Relaxed surfaces of Sr3CaO4 (Pm-3m)

Miller indices refer to the conventional cell with roughly a = 5.1 Å. A slab's termination, or an adsorbate's site, needn't be the most stable one. Unless it was free, the lattice is the bulk crystal's, which may come from another functional.

A (100) slab (3 Ca, 12 O and 9 Sr atoms), relaxed in r2SCAN with the first 8 atoms held:
24
Lattice="5.0815 0 0 0 5.0815 0 0 0 28.1039" pbc="T T F"
Ca 0 0 12.782
O 2.541 0 12.782
O 0 2.541 12.782
Sr 2.541 2.541 12.782
O 0 0 15.322
Sr 2.541 0 15.322
Sr 0 2.541 15.322
O 2.541 2.541 15.322
Sr 2.541 2.541 7.628
O 2.541 0 7.769
O 0 2.541 7.769
Ca 0 0 7.862
O 0 0 10.248
Sr 2.541 0 10.24
Sr 0 2.541 10.24
O 2.541 2.541 10.194
Ca 0 0 17.863
O 2.541 0 17.887
O 0 2.541 17.887
Sr 2.541 2.541 17.865
O 0 0 20.175
Sr 2.541 0 20.37
Sr 0 2.541 20.37
O 2.541 2.541 20.391

A (110) slab (3 Ca, 12 O and 9 Sr atoms), relaxed in r2SCAN:
24
Lattice="5.0815 0 0 0 7.1864 0 0 0 26.1796" pbc="T T F"
Sr 2.541 5.24 7.842
O 0 5.206 8.019
Sr 0 7.153 9.446
O 2.541 7.037 9.456
O 2.541 3.708 9.619
Ca 0 3.773 9.701
O 0 1.825 11.222
Sr 2.541 1.797 11.17
O 0 5.483 11.349
Sr 2.541 5.445 11.366
Ca 0 0.054 13.09
O 2.541 0.087 13.09
Sr 0 3.566 13.09
O 2.541 3.571 13.09
Sr 2.541 5.445 14.813
O 0 5.483 14.83
O 0 1.825 14.958
Sr 2.541 1.797 15.01
Ca 0 3.773 16.479
O 2.541 3.708 16.561
O 2.541 7.037 16.724
Sr 0 7.153 16.733
O 0 5.206 18.161
Sr 2.541 5.24 18.338

A (310) slab (7 Ca, 28 O and 21 Sr atoms), relaxed in r2SCAN with the first 20 atoms held:
56
Lattice="5.0815 0 0 0 16.0692 0 0 0 26.6485" pbc="T T F"
Sr 0 4.821 11.717
O 2.541 4.821 11.717
Ca 0 12.855 11.717
O 2.541 12.855 11.717
O 0 2.41 12.521
Sr 2.541 2.41 12.521
O 0 10.445 12.521
Sr 2.541 10.445 12.521
Sr 0 0 13.324
O 2.541 0 13.324
Ca 0 8.035 13.324
O 2.541 8.035 13.324
O 0 5.624 14.128
Sr 2.541 5.624 14.128
O 0 13.659 14.128
Sr 2.541 13.659 14.128
Ca 0 3.214 14.931
O 2.541 3.214 14.931
Sr 0 11.248 14.931
O 2.541 11.248 14.931
Sr 2.541 0.624 7.741
O 0 0.667 7.95
O 2.541 14.461 8.52
O 2.541 6.225 8.588
Sr 0 14.41 8.567
Ca 0 6.158 8.669
Sr 2.541 4 9.337
O 0 4.047 9.386
Sr 2.541 12.071 9.356
O 0 12.108 9.532
Ca 0 1.635 9.98
O 2.541 1.576 9.988
Sr 0 9.729 10.129
O 2.541 9.754 10.163
O 0 7.234 10.727
Sr 2.541 7.31 10.758
O 0 15.194 10.939
Sr 2.541 15.267 10.947
O 0 8.821 15.642
Sr 2.541 8.84 15.686
O 0 0.651 15.925
Sr 2.541 0.703 15.904
Ca 0 14.323 16.373
O 2.541 14.363 16.45
Sr 0 6.424 16.687
O 2.541 6.481 16.777
O 0 3.882 17.107
Sr 2.541 3.99 17.266
O 0 12.097 17.255
Sr 2.541 12.122 17.398
Ca 0 9.737 17.911
O 2.541 9.742 18.011
Sr 0 1.722 18.149
O 2.541 1.791 18.114
O 0 7.711 18.799
Sr 2.541 7.626 18.981

A (210) slab (5 Ca, 20 O and 15 Sr atoms), relaxed in r2SCAN with the first 16 atoms held:
40
Lattice="5.0815 0 0 0 11.3627 0 0 0 25.6264" pbc="T T F"
O 0 3.409 11.109
Sr 2.541 3.409 11.109
Ca 0 9.09 11.109
O 2.541 9.09 11.109
Sr 0 1.136 12.245
O 2.541 1.136 12.245
O 0 6.818 12.245
Sr 2.541 6.818 12.245
Ca 0 4.545 13.381
O 2.541 4.545 13.381
O 0 10.226 13.381
Sr 2.541 10.226 13.381
O 0 2.273 14.518
Sr 2.541 2.273 14.518
Sr 0 7.954 14.518
O 2.541 7.954 14.518
Sr 2.541 4.243 7.678
Sr 0 10.098 7.714
O 2.541 10.047 7.752
O 0 4.198 7.855
O 2.541 2.309 8.943
Sr 2.541 7.991 8.905
Ca 0 2.33 9.035
O 0 8.116 9.043
O 0 0.022 9.825
Sr 2.541 0.017 9.828
O 2.541 5.621 9.755
Sr 0 5.694 9.821
O 2.541 0.01 15.762
Sr 2.541 5.628 15.8
O 0 5.707 15.802
Ca 0 11.319 15.77
O 0 9.02 16.721
Sr 0 3.339 16.767
O 2.541 3.28 16.769
Sr 2.541 9.083 16.761
O 0 1.149 17.686
Ca 0 7.041 17.721
O 2.541 6.975 17.806
Sr 2.541 1.214 17.884
